Relaxed structures from a DFT study of an O vacancy near the interface of amorphous SiO2 on monolayer MoS2

They can include metastable forms and reference structures, such as a clean host or a free molecule. Learned potentials proposed many of the starting structures, and made any amorphous part.

A reaction's end (H10Mo16O86S32Si41), relaxed in r2SCAN+rVV10:
185
Lattice="12.6898 0 0 0 10.9897 0 0 0 22.2049" pbc="T T T"
S 0.848 0.144 1.548
S 7.189 0.149 1.547
S 10.367 0.142 1.546
S 2.437 2.901 1.546
S 5.606 2.895 1.549
S 8.779 2.893 1.539
S 11.955 2.898 1.53
S 7.188 5.634 1.548
S 10.369 5.649 1.541
S 0.855 5.655 1.542
S 5.604 8.393 1.549
S 8.784 8.398 1.542
S 4.019 0.152 1.551
S 4.02 5.643 1.551
S 2.443 8.391 1.583
S 11.944 8.389 1.559
Mo 0.849 1.982 3.095
Mo 4.022 1.983 3.106
Mo 7.195 1.981 3.103
Mo 10.368 1.983 3.092
Mo 2.433 4.731 3.106
Mo 5.604 4.724 3.107
Mo 8.786 4.724 3.096
Mo 11.954 4.736 3.086
Mo 0.842 7.474 3.116
Mo 4.027 7.467 3.114
Mo 7.201 7.473 3.091
Mo 10.361 7.475 3.107
Mo 2.437 10.233 3.114
Mo 5.606 10.227 3.108
Mo 8.774 10.22 3.103
Mo 11.954 10.221 3.11
S 10.356 0.149 4.649
S 11.956 2.917 4.625
S 5.623 8.383 4.647
S 0.849 0.156 4.664
S 4.022 0.159 4.668
S 7.193 0.152 4.664
S 2.429 2.897 4.661
S 5.609 2.895 4.665
S 8.787 2.896 4.656
S 0.84 5.639 4.663
S 4.02 5.637 4.669
S 7.2 5.642 4.654
S 10.366 5.638 4.655
S 2.434 8.393 4.67
S 8.771 8.385 4.654
S 11.944 8.39 4.673
H 4.837 8.641 6.895
H 10.956 0.987 7.009
O 11.828 1.374 7.154
O 4.518 9.324 7.495
O 9.614 9.01 7.649
O 11.29 3.987 7.704
H 1.505 8.153 7.689
H 10.197 8.227 7.661
H 12.129 6.993 7.811
O 11.187 6.692 7.872
O 1.094 7.315 7.926
O 7.126 9.764 7.979
Si 12.046 2.618 8.171
Si 5.602 10.023 8.475
O 5.163 0.588 8.592
Si 10.965 5.285 8.647
Si 8.378 8.983 8.68
O 3.005 2.139 8.79
H 1.408 7.104 8.819
O 9.417 5.242 9.137
O 7.979 7.465 9.087
Si 1.455 2.351 9.214
Si 4.467 1.777 9.426
O 5.453 3.047 9.371
O 6.7 5.244 9.421
O 11.381 2.228 9.645
Si 8.097 5.999 9.727
O 0.914 0.895 9.818
O 12.052 5.162 9.848
O 5.562 9.381 9.959
O 8.733 9.743 10.062
Si 5.569 4.412 10.218
O 4.108 5.099 10.218
O 1.361 3.461 10.435
O 11.178 10.696 10.416
Si 12.106 1.028 10.473
O 1.708 6.054 10.47
O 3.76 7.606 10.639
Si 0.633 4.866 10.781
O 4.328 1.472 11.013
Si 3.223 6.157 11.039
Si 9.665 10.618 11.01
O 9.075 1.149 11.104
Si 4.531 8.923 11.094
O 8.177 5.965 11.348
O 3.405 10.062 11.327
O 5.894 4.27 11.808
O 12.384 1.431 12.025
O 10.599 5.874 12.019
Si 3.702 0.466 12.105
O 9.153 3.573 12.187
O 6.974 2.055 12.412
Si 8.598 2.059 12.357
O 0.256 4.992 12.365
Si 9.171 5.197 12.354
O 5.401 8.687 12.444
O 0.717 10.046 12.511
O 9.674 9.995 12.516
O 2.336 1.117 12.66
O 3.21 5.939 12.651
O 12.5 7.587 12.76
Si 0.81 0.639 12.889
Si 11.897 6.1 12.949
Si 6.059 3.235 13.031
O 4.763 0.083 13.278
Si 0.688 8.741 13.458
O 7.276 10.277 13.546
O 2.212 8.188 13.65
Si 5.742 9.809 13.574
O 9.073 1.254 13.701
O 4.642 2.744 13.657
Si 8.839 10.625 13.768
O 8.871 5.539 13.897
Si 2.797 6.717 14.016
O 6.861 3.865 14.301
O 0.444 0.842 14.441
O 11.397 5.98 14.489
O 1.605 5.984 14.864
O 4.136 6.833 14.93
O 0.075 9.236 14.889
O 5.459 9.151 15.013
Si 9.876 5.996 15.075
Si 4.039 2.806 15.168
O 2.788 3.794 15.158
O 9.362 10.019 15.154
O 9.271 7.418 15.547
Si 0.271 10.695 15.579
O 3.548 1.359 15.69
Si 6.74 3.641 15.904
Si 1.794 4.781 15.944
Si 4.787 7.965 15.88
O 5.163 3.392 16.191
O 9.886 4.95 16.307
Si 9.233 8.861 16.267
O 7.573 2.32 16.374
O 0.489 3.92 16.424
O 11.736 0.174 16.477
O 1.621 10.678 16.462
O 7.328 4.883 16.772
O 3.624 8.642 16.781
Si 2.667 0.822 16.936
O 5.921 7.398 16.909
O 7.856 9.133 17.108
O 10.522 8.873 17.226
O 2.454 5.386 17.302
Si 8.798 4.877 17.506
O 9.588 1.101 17.553
O 1.883 2.042 17.645
Si 11.141 0.808 17.829
Si 8.326 2.062 17.8
Si 0.595 3.029 17.806
O 3.644 0.084 17.988
Si 6.665 8.409 17.963
O 11.964 2.172 18.159
Si 3.842 9.473 18.16
O 8.892 3.494 18.336
O 9.108 6.118 18.467
O 5.439 9.336 18.544
H 6.738 0.74 18.714
O 12.67 8.509 18.706
Si 11.145 9.063 18.705
O 7.311 1.485 18.916
Si 2.107 5.223 18.895
O 0.952 4.067 18.998
O 11.227 10.67 19.003
O 2.711 8.926 19.175
O 7.396 7.816 19.277
H 3.921 4.054 19.491
O 1.561 6.595 19.508
Si 8.869 7.208 19.642
Si 1.311 8.186 19.592
O 3.436 4.844 19.736
O 10.103 8.273 19.68
O 8.837 6.551 21.11
O 0.906 8.673 21.074
H 8.05 6.08 21.401
H 1.583 8.647 21.762

A reaction's end (H10Mo16O86S32Si41), relaxed in r2SCAN+rVV10:
185
Lattice="12.6898 0 0 0 10.9897 0 0 0 22.2049" pbc="T T T"
S 0.752 0.058 1.544
S 3.924 0.061 1.536
S 7.099 0.059 1.536
S 10.273 0.053 1.536
S 2.34 2.815 1.533
S 5.518 2.807 1.532
S 8.691 2.8 1.532
S 11.859 2.808 1.532
S 7.103 5.547 1.533
S 0.757 5.562 1.54
S 3.927 5.554 1.537
S 10.282 5.552 1.538
S 5.514 8.303 1.536
S 8.693 8.312 1.538
S 11.853 8.3 1.546
S 2.35 8.303 1.572
Mo 0.757 1.894 3.089
Mo 3.93 1.896 3.085
Mo 7.103 1.891 3.092
Mo 10.274 1.885 3.091
Mo 2.343 4.642 3.097
Mo 5.514 4.636 3.09
Mo 8.694 4.631 3.087
Mo 11.861 4.641 3.091
Mo 0.751 7.386 3.105
Mo 3.936 7.379 3.1
Mo 7.11 7.384 3.082
Mo 10.269 7.384 3.096
Mo 2.343 10.144 3.106
Mo 5.513 10.139 3.094
Mo 8.684 10.132 3.096
Mo 11.854 10.133 3.101
S 3.93 0.078 4.648
S 10.261 0.054 4.649
S 2.345 2.807 4.646
S 5.516 2.807 4.648
S 11.862 2.813 4.635
S 10.268 5.548 4.645
S 7.107 5.551 4.642
S 5.529 8.295 4.635
S 8.679 8.297 4.649
S 0.75 0.069 4.658
S 7.097 0.064 4.654
S 8.692 2.803 4.651
S 3.934 5.549 4.654
S 0.752 5.553 4.659
S 2.346 8.304 4.658
S 11.85 8.301 4.66
H 4.744 8.814 6.852
H 12.095 1.401 7.039
H 11.858 6.712 7.24
O 11.173 1.321 7.297
O 4.558 9.602 7.373
H 10.191 8.191 7.645
O 10.843 3.948 7.725
O 11.019 6.618 7.703
O 9.657 9.004 7.651
H 1.184 2.937 7.799
O 7.185 9.801 7.917
O 8.945 2.162 8.346
Si 10.528 2.444 8.267
Si 5.677 10.08 8.434
Si 10.814 5.29 8.632
O 5.396 0.653 8.722
Si 8.418 9.055 8.668
O 3.196 2.08 9.008
Si 1.629 2.42 9.106
H 8.589 1.906 9.204
O 7.967 7.585 9.173
O 9.347 5.382 9.297
O 0.794 1.053 9.467
O 5.608 3.102 9.518
O 6.615 5.423 9.541
Si 4.677 1.793 9.588
O 11.238 2.384 9.747
O 12.017 5.231 9.706
O 5.571 9.273 9.829
Si 8.025 6.145 9.852
O 8.755 9.87 10.024
Si 12.117 1.163 10.347
O 1.287 3.504 10.277
Si 5.563 4.491 10.332
O 4.052 5.052 10.284
O 1.68 6.084 10.429
O 11.191 10.823 10.35
Si 0.584 4.912 10.656
O 3.784 7.588 10.695
Si 3.166 6.161 11.048
Si 4.599 8.906 11.043
Si 9.701 10.71 10.982
O 9.038 1.221 11.107
O 4.574 1.467 11.17
O 3.526 10.092 11.298
O 8.111 6.081 11.473
O 12.553 1.475 11.879
O 5.884 4.367 11.924
O 10.57 5.971 12.006
Si 3.817 0.447 12.159
O 9.157 3.648 12.165
O 0.194 4.984 12.246
Si 8.616 2.136 12.388
Si 9.163 5.27 12.384
O 5.532 8.72 12.36
O 7 2.137 12.485
O 0.777 10.048 12.456
O 9.753 10.079 12.482
O 2.422 1.109 12.619
O 3.131 5.935 12.662
O 12.55 7.591 12.743
Si 0.886 0.645 12.808
Si 11.909 6.116 12.897
Si 6.076 3.303 13.116
O 4.786 0.016 13.387
Si 0.72 8.763 13.434
O 7.348 10.335 13.501
Si 5.842 9.781 13.55
O 9.141 1.31 13.699
O 2.237 8.213 13.682
Si 8.908 10.676 13.746
O 4.681 2.773 13.753
O 8.918 5.528 13.949
Si 2.794 6.726 14.034
O 0.463 0.874 14.345
O 6.888 3.926 14.381
O 11.456 5.957 14.451
O 0.075 9.29 14.84
O 1.613 6.01 14.91
O 4.16 6.813 14.915
O 5.643 9.03 14.953
Si 9.957 5.999 15.088
O 9.411 10.04 15.125
Si 4.09 2.855 15.265
O 2.849 3.855 15.266
O 9.373 7.436 15.534
Si 0.288 10.755 15.515
O 3.595 1.405 15.763
Si 4.861 7.936 15.842
Si 6.793 3.678 15.979
Si 1.815 4.833 16.011
Si 9.289 8.881 16.242
O 5.219 3.432 16.288
O 9.979 4.973 16.336
O 11.768 0.259 16.424
O 7.626 2.348 16.422
O 1.636 10.725 16.402
O 0.523 3.945 16.471
O 3.711 8.707 16.684
O 7.416 4.909 16.839
O 5.948 7.364 16.919
Si 2.677 0.834 16.962
O 7.896 9.116 17.064
O 10.569 8.926 17.21
O 2.432 5.469 17.376
Si 8.899 4.891 17.542
O 9.617 1.077 17.584
O 1.889 2.039 17.692
Si 11.187 0.827 17.814
Si 8.39 2.079 17.841
Si 0.616 3.045 17.845
Si 6.711 8.399 17.936
O 3.624 0.063 18.016
Si 3.889 9.457 18.113
O 11.971 2.203 18.173
O 8.999 3.5 18.359
O 9.213 6.129 18.503
O 5.486 9.338 18.506
O 0.029 8.482 18.67
Si 11.209 9.079 18.684
H 6.808 0.781 18.795
O 7.372 1.538 18.973
O 0.973 4.069 19.049
Si 2.109 5.244 18.968
O 11.336 10.682 18.974
O 2.775 8.821 19.095
O 7.456 7.824 19.25
H 3.952 4.087 19.501
O 1.545 6.585 19.639
Si 8.932 7.241 19.645
Si 1.349 8.188 19.584
O 10.158 8.316 19.671
O 3.454 4.859 19.78
O 0.956 8.815 21.016
O 8.88 6.61 21.124
H 8.089 6.139 21.405
H 1.595 8.747 21.736

A reaction's end (H10Mo16O86S32Si41), relaxed in HSE06+D3(BJ):
185
Lattice="12.6898 0 0 0 10.9897 0 0 0 22.2049" pbc="T T T"
S 0.841 0.219 1.536
S 4.013 0.225 1.536
S 7.184 0.222 1.533
S 10.361 0.215 1.534
S 2.428 2.972 1.537
S 5.602 2.966 1.537
S 8.774 2.964 1.53
S 11.948 2.968 1.522
S 0.846 5.724 1.528
S 4.013 5.712 1.537
S 7.181 5.702 1.539
S 10.364 5.717 1.531
S 5.6 8.463 1.532
S 8.78 8.469 1.527
S 11.937 8.463 1.542
S 2.439 8.465 1.566
Mo 0.84 2.053 3.068
Mo 4.017 2.054 3.073
Mo 7.19 2.051 3.073
Mo 10.362 2.054 3.064
Mo 2.426 4.804 3.073
Mo 5.598 4.794 3.076
Mo 8.78 4.795 3.067
Mo 11.947 4.805 3.058
Mo 0.836 7.548 3.076
Mo 4.021 7.539 3.076
Mo 7.197 7.544 3.057
Mo 10.356 7.546 3.071
Mo 2.431 10.305 3.078
Mo 5.6 10.299 3.072
Mo 8.768 10.29 3.069
Mo 11.948 10.293 3.077
S 0.845 0.224 4.611
S 4.016 0.23 4.611
S 7.186 0.22 4.61
S 10.348 0.218 4.596
S 2.425 2.968 4.608
S 5.603 2.965 4.613
S 8.78 2.967 4.607
S 11.948 2.986 4.582
S 0.832 5.717 4.607
S 4.015 5.711 4.615
S 7.194 5.715 4.602
S 10.36 5.71 4.603
S 2.428 8.465 4.611
S 5.618 8.453 4.586
S 8.766 8.457 4.6
S 11.94 8.461 4.615
H 4.873 8.789 6.756
H 10.964 0.954 6.958
H 2.468 4.342 6.995
O 11.829 1.347 7.097
O 4.564 9.481 7.345
H 12.116 6.733 7.556
O 11.28 3.912 7.725
H 10.203 8.209 7.711
O 9.605 8.97 7.683
O 2.063 4.713 7.783
O 11.219 6.592 7.867
O 7.139 9.752 8.006
Si 12.046 2.539 8.171
H 2.798 5.015 8.325
Si 5.602 10.027 8.452
O 5.218 0.588 8.696
Si 10.969 5.194 8.675
Si 8.37 8.96 8.716
O 2.994 2.056 8.828
O 9.418 5.234 9.138
O 7.979 7.443 9.128
Si 1.437 2.307 9.216
O 5.389 3.074 9.385
O 6.708 5.215 9.449
Si 4.457 1.767 9.48
O 11.354 2.122 9.62
O 0.902 0.838 9.816
Si 8.101 5.973 9.752
O 12.014 5.069 9.894
O 5.47 9.24 9.85
O 8.719 9.724 10.091
Si 5.549 4.423 10.245
O 4.118 5.172 10.21
Si 12.105 0.959 10.473
O 1.323 3.381 10.464
O 1.684 5.969 10.51
O 11.164 10.636 10.455
Si 0.616 4.793 10.807
O 3.644 7.625 10.761
Si 9.652 10.592 11.042
O 9.069 1.125 11.136
O 4.338 1.513 11.075
Si 3.172 6.145 11.086
Si 4.501 8.92 11.077
O 3.436 10.108 11.306
O 8.186 5.917 11.368
O 5.841 4.262 11.834
O 12.383 1.371 12.021
O 10.598 5.884 12.043
Si 3.706 0.478 12.135
O 9.196 3.554 12.215
O 6.996 2.088 12.442
Si 8.616 2.052 12.384
O 0.227 4.936 12.389
Si 9.192 5.175 12.379
O 5.443 8.733 12.383
O 0.754 10.005 12.539
O 9.645 9.971 12.544
O 2.33 1.099 12.689
O 3.19 5.875 12.688
O 12.522 7.552 12.786
Si 0.809 0.602 12.897
Si 11.904 6.073 12.965
Si 6.057 3.243 13.062
O 4.744 0.067 13.314
Si 0.708 8.703 13.483
Si 5.742 9.803 13.565
O 7.262 10.301 13.581
O 9.082 1.241 13.723
O 4.664 2.728 13.714
O 2.218 8.132 13.692
Si 8.829 10.619 13.793
O 8.888 5.513 13.92
Si 2.794 6.66 14.049
O 6.853 3.893 14.324
O 0.418 0.811 14.439
O 11.406 5.962 14.504
O 1.616 5.933 14.915
O 4.142 6.778 14.945
O 0.093 9.208 14.907
O 5.463 9.086 14.972
Si 9.891 5.985 15.09
Si 4.074 2.789 15.226
O 2.815 3.761 15.23
O 9.348 10.006 15.174
O 9.284 7.407 15.549
Si 0.287 10.669 15.582
O 3.604 1.345 15.761
Si 6.764 3.645 15.923
Si 4.796 7.926 15.866
Si 1.807 4.742 15.999
O 5.198 3.386 16.236
O 9.909 4.955 16.332
Si 9.227 8.841 16.276
O 7.606 2.324 16.369
O 1.653 10.666 16.433
O 11.773 0.133 16.512
O 0.51 3.873 16.475
O 7.359 4.873 16.802
O 3.643 8.619 16.761
O 5.925 7.366 16.899
Si 2.688 0.788 16.965
O 7.847 9.099 17.11
O 10.502 8.852 17.247
O 2.448 5.354 17.36
O 9.613 1.083 17.543
Si 8.828 4.857 17.529
O 1.894 1.989 17.689
Si 11.156 0.774 17.846
Si 8.357 2.045 17.789
Si 0.614 2.979 17.85
O 3.631 0.023 18.025
Si 6.662 8.367 17.96
O 11.982 2.127 18.195
Si 3.84 9.413 18.159
O 8.927 3.466 18.339
O 9.134 6.074 18.516
O 5.432 9.277 18.552
H 6.761 0.729 18.688
O 12.652 8.479 18.725
Si 11.131 9.036 18.721
O 7.338 1.464 18.898
Si 2.092 5.191 18.946
O 0.967 4.009 19.048
O 11.213 10.639 19.022
O 2.707 8.835 19.151
O 7.397 7.771 19.266
H 3.94 4.085 19.543
O 1.503 6.549 19.548
Si 1.295 8.146 19.599
Si 8.867 7.182 19.661
O 10.094 8.25 19.699
O 3.422 4.848 19.798
O 8.81 6.553 21.138
O 0.929 8.674 21.073
H 8.012 6.108 21.43
H 1.619 8.658 21.743

A reaction's end (H10Mo16O86S32Si41), relaxed in HSE06+D3(BJ):
185
Lattice="12.6898 0 0 0 10.9897 0 0 0 22.2049" pbc="T T T"
S 0.83 0.117 1.603
S 4.007 0.12 1.596
S 7.183 0.117 1.603
S 10.354 0.114 1.606
S 2.418 2.873 1.598
S 5.599 2.866 1.595
S 8.772 2.861 1.601
S 11.936 2.866 1.596
S 0.833 5.62 1.599
S 4.007 5.613 1.598
S 7.181 5.606 1.599
S 10.359 5.614 1.599
S 2.427 8.364 1.626
S 5.596 8.364 1.597
S 8.774 8.374 1.601
S 11.931 8.362 1.607
Mo 7.181 1.949 3.137
Mo 10.357 1.947 3.14
Mo 0.832 1.95 3.133
Mo 4.013 1.953 3.128
Mo 2.421 4.706 3.137
Mo 5.593 4.696 3.135
Mo 8.773 4.696 3.134
Mo 11.939 4.699 3.135
Mo 0.829 7.446 3.143
Mo 4.015 7.44 3.137
Mo 7.19 7.445 3.125
Mo 10.35 7.445 3.139
Mo 2.423 10.204 3.143
Mo 5.593 10.198 3.138
Mo 8.766 10.192 3.146
Mo 11.938 10.192 3.146
S 0.834 0.125 4.681
S 4.009 0.136 4.668
S 7.177 0.122 4.679
S 10.35 0.116 4.681
S 2.424 2.866 4.66
S 5.595 2.866 4.672
S 8.768 2.865 4.673
S 11.943 2.871 4.664
S 0.83 5.615 4.678
S 4.01 5.612 4.675
S 7.185 5.615 4.667
S 10.35 5.611 4.669
S 2.424 8.364 4.674
S 5.608 8.353 4.656
S 8.76 8.354 4.671
S 11.933 8.358 4.681
H 1.62 2.893 6.91
H 4.674 8.79 6.88
H 11.235 1.562 7.12
O 4.533 9.627 7.325
H 8.419 2.029 7.453
H 11.95 6.781 7.498
O 1.122 3.075 7.711
O 10.737 3.975 7.675
H 10.152 8.17 7.711
O 9.607 8.973 7.698
O 11.045 6.628 7.774
O 7.143 9.774 7.932
Si 10.54 2.413 8.091
O 8.979 2.002 8.228
Si 5.631 10.064 8.425
Si 10.775 5.266 8.64
O 5.37 0.633 8.728
Si 8.364 9.038 8.71
O 3.156 2.019 8.999
Si 1.596 2.381 9.091
O 7.91 7.573 9.218
O 9.309 5.389 9.291
O 0.768 1.002 9.405
O 5.536 3.094 9.496
O 6.596 5.386 9.544
Si 4.635 1.77 9.587
O 11.199 2.262 9.576
O 11.963 5.129 9.716
O 5.473 9.213 9.781
Si 7.991 6.123 9.873
O 8.692 9.861 10.053
Si 12.078 1.091 10.259
O 1.234 3.42 10.291
Si 5.527 4.471 10.327
O 4.036 5.071 10.273
O 11.153 10.751 10.308
O 1.634 6.007 10.404
Si 0.544 4.836 10.65
O 3.674 7.588 10.715
Si 3.108 6.136 11.038
Si 4.529 8.889 11.025
Si 9.673 10.698 10.98
O 9.084 1.215 11.139
O 4.53 1.457 11.168
O 3.482 10.091 11.276
O 8.081 6.033 11.489
O 12.506 1.418 11.792
O 5.835 4.333 11.915
O 10.539 5.956 12.006
Si 3.77 0.435 12.148
O 9.165 3.627 12.205
O 0.155 4.945 12.237
O 5.491 8.717 12.319
Si 8.617 2.115 12.391
Si 9.146 5.244 12.4
O 0.753 10.01 12.429
O 7.001 2.136 12.475
O 9.723 10.055 12.477
O 2.369 1.08 12.607
O 3.072 5.901 12.647
O 12.524 7.559 12.725
Si 0.827 0.614 12.752
Si 11.883 6.088 12.883
Si 6.069 3.284 13.11
Si 0.688 8.734 13.413
O 4.744 10.983 13.365
Si 5.803 9.764 13.52
O 7.311 10.304 13.487
O 9.097 1.28 13.715
O 2.192 8.171 13.68
Si 8.87 10.651 13.733
O 4.688 2.748 13.767
O 8.909 5.518 13.963
Si 2.757 6.69 14.02
O 0.363 0.853 14.275
O 6.873 3.928 14.368
O 11.443 5.937 14.439
O 0.044 9.274 14.81
O 1.601 5.963 14.914
O 4.133 6.783 14.879
O 5.589 9.004 14.914
Si 9.956 5.988 15.089
O 9.37 10.013 15.112
Si 4.105 2.845 15.276
O 2.841 3.811 15.271
O 9.375 7.422 15.535
Si 0.267 10.746 15.46
O 3.651 1.397 15.802
Si 4.829 7.904 15.805
Si 6.794 3.685 15.964
Si 1.808 4.789 16.009
Si 9.264 8.864 16.232
O 5.223 3.458 16.285
O 1.655 10.729 16.276
O 11.791 0.23 16.431
O 7.611 2.347 16.404
O 9.988 4.982 16.351
O 0.52 3.903 16.474
O 3.679 8.649 16.663
O 7.429 4.902 16.829
Si 2.674 0.797 16.931
O 5.925 7.335 16.872
O 7.865 9.082 17.048
O 10.534 8.919 17.212
O 2.423 5.423 17.373
O 9.617 1.071 17.532
Si 8.903 4.873 17.545
O 1.865 1.975 17.675
Si 11.176 0.806 17.798
Si 8.387 2.061 17.806
Si 0.614 2.998 17.84
Si 6.678 8.358 17.903
O 3.569 10.981 18
Si 3.849 9.392 18.091
O 11.962 2.174 18.172
O 8.996 3.472 18.34
O 9.203 6.078 18.549
O 5.446 9.28 18.482
H 6.81 0.757 18.744
O 12.672 8.475 18.715
Si 11.164 9.069 18.687
O 7.383 1.499 18.939
O 0.987 4.009 19.047
Si 2.09 5.209 18.959
O 11.29 10.671 18.969
O 2.739 8.753 19.072
O 7.42 7.775 19.212
H 3.997 4.16 19.462
O 1.478 6.536 19.611
Si 8.893 7.222 19.646
Si 1.316 8.141 19.588
O 10.106 8.308 19.664
O 3.44 4.868 19.782
O 0.992 8.741 21.047
O 8.823 6.645 21.146
H 8.047 6.156 21.421
H 1.664 8.665 21.731
